Relaxed crystal structures

IrMoO5 (I4/mmm), relaxed in r2SCAN+rVV10:
{"group": "I4/mmm", "cell": {"a": 5.215, "c": 13.965}, "sites": [["Ir", "4e", 0, 0, 0.0886], ["Mo", "4e", 0, 0, 0.3687], ["O", "4e", 0, 0, 0.2448], ["O", "16m", 0.245, 0.245, 0.4016]]}

IrMoO5 (C2/c), relaxed in r2SCAN+rVV10:
{"group": "C2/c", "cell": {"a": 6.85, "b": 8.951, "c": 7.11, "beta": 111.54}, "sites": [["Ir", "4b", 0, 0.5, 0], ["Mo", "4e", 0, 0.1727, 0.25], ["O", "8f", 0.2025, 0.062, 0.4263], ["O", "8f", 0.0975, 0.2974, 0.1142], ["O", "4e", 0, 0.5758, 0.25]]}

IrMoO5 (P21/c), relaxed in r2SCAN+rVV10:
{"group": "P2_1/c", "cell": {"a": 12.987, "b": 4.607, "c": 5.412, "beta": 103.16}, "sites": [["Ir", "4e", 0.1, 0.0035, 0.8845], ["Mo", "4e", 0.3204, 0.9852, 0.6813], ["O", "4e", 0.0406, 0.6882, 0.6514], ["O", "4e", 0.1594, 0.314, 0.1183], ["O", "4e", 0.2413, 0.6991, 0.43], ["O", "4e", 0.3481, 0.2881, 0.9263], ["O", "4e", 0.4319, 0.7958, 0.7804]]}

IrMoO5 (Cmc21), relaxed in r2SCAN+rVV10:
{"group": "Cmc2_1", "cell": {"a": 3.091, "b": 22.791, "c": 4.54}, "sites": [["Ir", "4a", 0, 0.2014, 0], ["Mo", "4a", 0, 0.4086, 0.0086], ["O", "4a", 0, 0.0665, 0.3105], ["O", "4a", 0, 0.1421, 0.6871], ["O", "4a", 0, 0.2599, 0.3108], ["O", "4a", 0, 0.3381, 0.687], ["O", "4a", 0, 0.4562, 0.291]]}

IrMoO5 (P-1), relaxed in r2SCAN+rVV10:
{"group": "P-1", "cell": {"a": 6.712, "b": 4.693, "c": 5.312, "alpha": 90.27, "beta": 100.99, "gamma": 70.59}, "sites": [["Ir", "2i", 0.3002, 0.0984, 0.288], ["Mo", "2i", 0.2552, 0.6223, 0.7847], ["O", "2i", 0.0022, 0.0887, 0.2479], ["O", "2i", 0.2175, 0.4538, 0.4786], ["O", "2i", 0.2086, 0.3348, 0.9662], ["O", "2i", 0.5946, 0.1254, 0.3654], ["O", "2i", 0.5955, 0.2802, 0.8806]]}

IrMoO5 (P21/c), relaxed in r2SCAN+rVV10:
{"group": "P2_1/c", "cell": {"a": 25.358, "b": 4.618, "c": 5.409, "beta": 91.49}, "sites": [["Ir", "4e", 0.0503, -0.0003, 0.8351], ["Ir", "4e", 0.1503, 0.003, 0.5049], ["Mo", "4e", 0.2601, 0.9856, 0.192], ["Mo", "4e", 0.4404, 0.0247, 0.6602], ["O", "4e", 0.0201, 0.6869, 0.6314], ["O", "4e", 0.0802, 0.3128, 0.038], ["O", "4e", 0.1205, 0.6873, 0.3012], ["O", "4e", 0.1799, 0.3151, 0.7084], ["O", "4e", 0.2208, 0.698, 0.9813], ["O", "4e", 0.2739, 0.2892, 0.4236], ["O", "4e", 0.3157, 0.7978, 0.2394], ["O", "4e", 0.3832, 0.1981, 0.6157], ["O", "4e", 0.4269, 0.7254, 0.4047], ["O", "4e", 0.4783, 0.2954, 0.8599]]}

IrMoO5 (P21/c), relaxed in r2SCAN+rVV10:
{"group": "P2_1/n", "cell": {"a": 12.633, "b": 4.685, "c": 5.308, "beta": 101.28}, "sites": [["Ir", "4e", 0.1531, 0.2427, 0.293], ["Mo", "4e", 0.1252, 0.7473, 0.7686], ["O", "4e", 0.003, 0.0881, 0.2498], ["O", "4e", 0.1055, 0.5612, 0.469], ["O", "4e", 0.1083, 0.4422, 0.9683], ["O", "4e", 0.2983, 0.4129, 0.3774], ["O", "4e", 0.2975, 0.5644, 0.86]]}

IrMoO5 (P-1), relaxed in r2SCAN+rVV10:
{"group": "P-1", "cell": {"a": 31.694, "b": 4.73, "c": 5.291, "alpha": 90.01, "beta": 90.02, "gamma": 86.01}, "sites": [["Ir", "2i", 0.3023, 0.0956, 0.1282], ["Ir", "2i", 0.3805, 0.0567, 0.4738], ["Ir", "2i", 0.3797, 0.5542, -0.0357], ["Ir", "2i", 0.4601, 0.0189, 0.8235], ["Ir", "2i", 0.4598, 0.5189, 0.3228], ["Mo", "2i", 0.0734, 0.2093, 0.2331], ["Mo", "2i", 0.0481, 0.7205, 0.7226], ["Mo", "2i", 0.1931, 0.1676, 0.1866], ["Mo", "2i", 0.1697, 0.682, 0.6756], ["Mo", "2i", 0.29, 0.6012, 0.6267], ["O", "2i", 0.0016, 0.1157, 0.2531], ["O", "2i", 0.0455, 0.5364, 0.4242], ["O", "2i", 0.0462, 0.4322, 0.9378], ["O", "2i", 0.0753, 0.9191, 0.018], ["O", "2i", 0.0759, 0.0225, 0.5308], ["O", "2i", 0.1231, 0.3287, 0.2084], ["O", "2i", 0.1201, 0.5612, 0.7024], ["O", "2i", 0.1658, 0.866, 0.376], ["O", "2i", 0.1666, 0.9734, 0.8901], ["O", "2i", 0.196, 0.4577, -0.0242], ["O", "2i", 0.1966, 0.3516, 0.4844], ["O", "2i", 0.2431, 0.9885, 0.1576], ["O", "2i", 0.2408, 0.7838, 0.6602], ["O", "2i", 0.2838, 0.4214, 0.3322], ["O", "2i", 0.2831, 0.3032, 0.8291], ["O", "2i", 0.3229, 0.7615, 0.927], ["O", "2i", 0.3235, 0.9005, 0.4429], ["O", "2i", 0.3577, 0.39, 0.6541], ["O", "2i", 0.3591, 0.2349, 0.1533], ["O", "2i", 0.4032, 0.7239, 0.2793], ["O", "2i", 0.4034, 0.8654, 0.7805], ["O", "2i", 0.4367, 0.3513, 0.0113], ["O", "2i", 0.4371, 0.2078, 0.5119], ["O", "2i", 0.4835, 0.6869, 0.633], ["O", "2i", 0.4833, 0.8278, 0.1333]]}

IrMoO5 (P21/c), relaxed in r2SCAN+rVV10:
{"group": "P2_1/c", "cell": {"a": 7.811, "b": 4.704, "c": 10.017, "beta": 115.03}, "sites": [["Ir", "4e", 0.4108, -0.0151, 0.6109], ["Mo", "4e", 0.1867, 1.0263, 0.8161], ["O", "4e", 0.2078, 0.3489, 0.1501], ["O", "4e", 0.3794, 0.3096, 0.9268], ["O", "4e", 0.5809, 0.2807, 0.719], ["O", "4e", 0.7531, 0.3066, 0.5208], ["O", "4e", 0.9887, 0.2799, 0.3103]]}

IrMoO5 (Cc), relaxed in r2SCAN+rVV10:
{"group": "Cc", "cell": {"a": 61.862, "b": 4.778, "c": 5.331, "beta": 90.67}, "sites": [["Ir", "4a", 0.1515, 0.2668, 0.125], ["Ir", "4a", 0.192, 0.2479, 0.4781], ["Ir", "4a", 0.2325, 0.2504, 0.8381], ["Ir", "4a", 0.8135, 0.2512, 0.0594], ["Ir", "4a", 0.7731, 0.25, 0.6987], ["Mo", "4a", 0.0351, 0.2773, 0.2438], ["Mo", "4a", 0.0947, 0.2434, 0.1158], ["Mo", "4a", 0.9752, 0.2443, 0.2114], ["Mo", "4a", 0.9152, 0.2553, 0.2696], ["Mo", "4a", 0.8562, 0.2423, 0.4195], ["O", "4a", 0.0015, 0.12, 0.225], ["O", "4a", 0.0237, 0.5691, 0.4047], ["O", "4a", 0.0387, 0.9476, 0.0028], ["O", "4a", 0.0615, 0.3829, 0.1903], ["O", "4a", 0.0834, 0.9426, 0.3586], ["O", "4a", 0.0987, 0.5698, 0.9696], ["O", "4a", 0.1213, 0.1125, 0.1264], ["O", "4a", 0.1409, 0.5593, 0.325], ["O", "4a", 0.1628, 0.9328, 0.9316], ["O", "4a", 0.1808, 0.5734, 0.6628], ["O", "4a", 0.2037, 0.9305, 0.2888], ["O", "4a", 0.2208, 0.5701, 0.0267], ["O", "4a", 0.2443, 0.9309, 0.6491], ["O", "4a", 0.9789, 0.5705, 0.0619], ["O", "4a", 0.9638, 0.9427, 0.4558], ["O", "4a", 0.9415, 0.3807, 0.2799], ["O", "4a", 0.919, 0.9291, 0.1204], ["O", "4a", 0.9039, 0.5585, 0.5128], ["O", "4a", 0.8817, 0.1134, 0.3473], ["O", "4a", 0.8616, 0.5649, 0.2002], ["O", "4a", 0.8427, 0.9323, 0.5936], ["O", "4a", 0.8253, 0.5815, 0.8774], ["O", "4a", 0.8019, 0.9289, 0.2469], ["O", "4a", 0.7848, 0.5691, 0.5103], ["O", "4a", 0.7613, 0.9316, 0.8885]]}

IrMoO5 (P-1), relaxed in r2SCAN+rVV10:
{"group": "P-1", "cell": {"a": 4.723, "b": 5.301, "c": 19.066, "alpha": 96.01, "beta": 96.64, "gamma": 90}, "sites": [["Ir", "2i", 0.0295, 0.3445, 0.0672], ["Ir", "2i", 0.4049, 0.4427, 0.8024], ["Ir", "2i", 0.4683, 0.1474, 0.9334], ["Mo", "2i", 0.1043, 0.0639, 0.218], ["Mo", "2i", 0.2249, 0.1888, 0.4189], ["Mo", "2i", 0.2958, 0.3142, 0.6191], ["O", "2i", 0.0071, 0.5266, 0.6248], ["O", "2i", 0.0729, 0.2268, 0.7717], ["O", "2i", 0.1155, 0.0188, 0.6258], ["O", "2i", 0.1155, 0.2482, 0.5021], ["O", "2i", 0.1264, 0.9521, 0.8957], ["O", "2i", 0.1896, 0.6466, 0.0287], ["O", "2i", 0.1923, 0.73, 0.7703], ["O", "2i", 0.2534, 0.3443, 0.1632], ["O", "2i", 0.2842, 0.4542, 0.898], ["O", "2i", 0.3026, 0.1288, 0.3007], ["O", "2i", 0.3362, 0.147, 0.0289], ["O", "2i", 0.3948, 0.8596, 0.1624], ["O", "2i", 0.4083, 0.892, 0.4261], ["O", "2i", 0.4925, 0.3754, 0.703], ["O", "2i", 0.4824, 0.5955, 0.5751]]}
